Relaxed structures from a DFT study of a free-standing (112) film of 8 cation layers cut from tetragonal (P42/nmc) HfO2; indexed on a 3.6 × 3.6 × 5.2 Å cell, with 1 × (O replaced by NH) on each face per 36 Å² cell

They can include metastable forms, forms that only their symmetry keeps from distorting, and reference structures, such as a clean host or a free molecule. Many lattices were held, and may come from another functional. Learned potentials proposed many of the starting structures, and made any amorphous part.

A film (2 H, 16 Hf, 2 N and 30 O atoms), relaxed in r2SCAN+rVV10:
50
Lattice="5.0421 0 0 0 7.2123 0 0 0 28.7" pbc="T T F"
H 0.637 1.758 6.995
N 1.425 1.755 7.639
O 3.835 5.621 7.823
O 1.411 5.778 7.996
Hf 2.589 3.937 8.232
Hf 2.642 0.175 8.274
O 3.745 2.203 8.417
O 0.932 3.738 9.334
Hf 0.103 5.628 9.547
Hf 0.205 1.905 9.718
O 3.951 0.113 9.937
O 1.446 0.227 9.963
O 3.409 4.444 10.002
O 3.96 2.24 11.416
O 0.869 5.133 11.463
O 1.438 2.348 11.57
Hf 2.693 0.557 11.719
Hf 2.654 4.026 11.85
O 3.38 5.957 12.306
O 0.855 0.251 12.748
Hf 0.154 2.175 13.256
Hf 0.163 5.659 13.356
O 3.928 3.844 13.543
O 3.375 1.117 13.618
O 1.407 3.951 13.654
O 3.941 6.015 15.048
O 0.858 1.613 15.088
O 1.419 6.123 15.137
Hf 2.68 4.305 15.326
Hf 2.685 0.572 15.473
O 3.382 2.507 15.937
O 0.86 4.004 16.389
Hf 0.146 5.955 16.822
Hf 0.177 2.178 16.987
O 3.95 0.398 17.169
O 3.376 4.887 17.229
O 1.426 0.478 17.3
O 3.954 2.56 18.65
O 0.868 5.413 18.685
O 1.409 2.626 18.764
Hf 2.704 0.873 19.089
Hf 2.668 4.307 19.085
O 3.397 6.249 19.52
O 1.016 0.536 20.324
Hf 0.092 2.514 20.403
Hf 0.16 5.885 20.44
O 3.972 4.18 20.631
O 3.577 1.38 20.857
N 1.371 4.256 21.052
H 2.146 4.228 21.705

A film (2 H, 16 Hf, 2 N and 30 O atoms), relaxed in r2SCAN+rVV10:
50
Lattice="5.0421 0 0 0 7.2123 0 0 0 28.7" pbc="T T F"
H 4.668 5.725 6.992
N 3.895 5.7 7.647
O 1.056 1.358 7.846
O 1.454 5.776 8.073
Hf 2.617 0.228 8.299
Hf 2.684 4.071 8.263
O 3.536 2.208 8.383
O 0.879 3.705 9.181
Hf 0.188 1.868 9.614
Hf 0.149 5.649 9.616
O 3.935 0.117 9.94
O 3.392 4.544 10.018
O 1.438 0.181 10.053
O 3.949 2.265 11.403
O 1.43 2.346 11.535
O 0.858 5.066 11.47
Hf 2.7 0.566 11.719
Hf 2.671 3.998 11.879
O 3.38 5.951 12.317
O 0.856 0.238 12.754
Hf 0.164 2.167 13.232
Hf 0.166 5.652 13.367
O 3.378 1.129 13.62
O 3.945 3.836 13.565
O 1.425 3.938 13.653
O 3.945 6.015 15.05
O 0.856 1.613 15.083
O 1.423 6.118 15.14
Hf 2.686 4.304 15.336
Hf 2.685 0.575 15.47
O 3.375 2.504 15.95
O 0.859 4.004 16.389
Hf 0.149 5.956 16.825
Hf 0.178 2.176 16.983
O 3.95 0.396 17.169
O 3.378 4.888 17.234
O 1.427 0.477 17.299
O 3.958 2.559 18.651
O 0.87 5.412 18.688
O 1.413 2.625 18.763
Hf 2.708 0.872 19.089
Hf 2.67 4.305 19.09
O 3.4 6.248 19.522
O 1.019 0.535 20.324
Hf 0.095 2.512 20.403
Hf 0.162 5.885 20.442
O 3.974 4.178 20.634
O 3.581 1.378 20.857
N 1.373 4.255 21.054
H 2.147 4.228 21.708

A film (2 H, 16 Hf, 2 N and 30 O atoms), relaxed in r2SCAN+rVV10:
50
Lattice="5.0421 0 0 0 7.2123 0 0 0 29" pbc="T T F"
H 0.887 2.086 6.992
N 1.814 2.093 7.417
O 3.958 5.529 7.938
O 1.563 5.879 8.227
Hf 2.668 0.413 8.328
Hf 2.731 3.889 8.31
O 4.007 2.232 8.416
Hf 0.119 5.711 9.601
O 1.327 3.742 9.776
O 3.971 0.153 9.954
O 1.448 0.661 9.973
Hf 5.005 2.154 10.127
O 3.834 4.157 10.157
O 1.039 5.653 11.526
O 3.602 2.077 11.597
Hf 2.437 0.4 11.84
Hf 2.442 4.047 11.784
O 1.123 2.394 11.979
O 3.459 5.909 12.143
O 1.108 0.28 13.391
O 3.746 3.829 13.419
Hf 4.972 5.827 13.48
O 3.657 0.654 13.745
Hf 4.999 2.21 13.678
O 1.252 4.253 13.739
O 1.275 2.092 15.261
Hf 2.568 4.134 15.325
O 3.916 5.687 15.254
Hf 2.595 0.517 15.518
O 3.821 2.513 15.581
O 1.424 6.061 15.616
O 4.108 0.433 16.855
O 1.399 3.948 17.022
Hf 0.082 2.295 17.217
Hf 0.087 5.941 17.16
O 3.961 4.266 17.403
O 1.486 0.693 17.474
O 3.732 2.185 18.844
Hf 2.559 4.189 18.873
O 1.075 5.683 19.027
O 3.594 6.19 19.045
O 1.196 2.601 19.226
Hf 2.403 0.631 19.399
O 3.557 4.111 20.583
Hf 4.835 2.453 20.69
Hf 4.895 5.931 20.671
O 0.959 0.466 20.773
O 3.607 0.812 21.062
N 0.707 4.251 21.583
H 1.634 4.258 22.008
